Rb2HfCl4Br2 (I4/m)

Rb2HfCl4Br2 was modelled from Rb2ZrCl4Br2 (I4/m; itself a constructed crystal) by replacing Zr by Hf.

Method
Our DFT code relaxed the cell in HSE06, with our DFT code's soft PAW datasets, plane waves to 420 eV, Gaussian smearing of 0.02 eV. A copy was also relaxed with r2SCAN (our DFT code) and the machine-learned potential PET-OMat-S+D3(BJ).

Computing times, on virtual CPUs of a shared AMD EPYC server
Method | k-points | One run
HSE06 (our DFT code) | 5×5×5 | 70 s on 4 CPUs
HSE06 (VASP) | 2×2×2 | not given
r2SCAN (our DFT code) | 5×5×5 | 64 s on 1 CPU
rSCAN (GPAW) | 5×5×5 | not given
TASK (GPAW) | 5×5×5 | not given
DD-RSH-CAM (VASP) | 3×3×3 | not given
PET-OMat-S+D3(BJ) | n/a | under 1 s on 1 CPU
One run is the wall time to compute the 9-atom cell from scratch, at fixed geometry with those k-points, plus any analysis of its bands, orbitals and charges, which differs between methods. One run of DD-RSH-CAM (VASP) leaves out the run for its permittivity. Semilocal runs correct the energies, forces and stresses of HSE06 (VASP) for a coarse k-mesh, and a single run's time leaves them out.

The formation energy's elemental references include the Br2 molecule.

Structure
data_Rb2HfCl4Br2
_symmetry_space_group_name_H-M 'I4/m'
_symmetry_Int_Tables_number 87
_cell_length_a 7.444
_cell_length_b 7.444
_cell_length_c 10.878
_cell_angle_alpha 90
_cell_angle_beta 90
_cell_angle_gamma 90
loop_
_atom_site_label
_atom_site_fract_x
_atom_site_fract_y
_atom_site_fract_z
Cl1 0.1805 0.2751 0
Br1 0 0 0.2421
Rb1 0 0.5 0.25
Hf1 0 0 0

Properties
Band gap (eV): HSE06 gives 5.11, r2SCAN gives 4.15
Formation energy (eV/atom): HSE06 gives −2.049, r2SCAN gives −2.196, PET-OMat-S+D3(BJ) gives −2.175
Volume per atom (Å³): HSE06 gives 33.49, r2SCAN gives 31.47, PET-OMat-S+D3(BJ) gives 30.73
Bulk modulus (GPa): PET-OMat-S+D3(BJ) gives 13

In HSE06 the gap is nearly direct; the valence edge is mainly Br p and Cl p; the conduction edge is mainly Hf d. The hybrid DD-RSH-CAM in the program VASP disagrees on the band gap, giving 7.09 eV. LDA in the program VASP disagrees on the volume per atom, giving 27.47 Å³. SCAN in the program VASP has no result, as its relaxation didn't settle in 14 steps.

Stability
At 0 K, HSE06 finds no imaginary vibration at the zone centre, though PET-OMat-S+D3(BJ) finds a vibration that is very soft or unstable.